Relaxed crystal structures

V2HO (R-3m), relaxed in r2SCAN:
{"group": "R-3m", "cell": {"a": 2.778, "c": 14.969}, "sites": [["V", "6c", 0, 0, 0.2437], ["O", "3a", 0, 0, 0], ["H", "3b", 0, 0, 0.5]]}

V2HO (R-3m), no spin, relaxed in r2SCAN:
{"group": "R-3m", "cell": {"a": 2.71, "c": 15.172}, "sites": [["V", "6c", 0, 0, 0.2431], ["O", "3a", 0, 0, 0], ["H", "3b", 0, 0, 0.5]]}

V4HO3 (Pm-3m), relaxed in r2SCAN:
{"group": "Pm-3m", "cell": {"a": 4.206}, "sites": [["V", "1a", 0, 0, 0], ["V", "3c", 0, 0.5, 0.5], ["O", "3d", 0.5, 0, 0], ["H", "1b", 0.5, 0.5, 0.5]]}
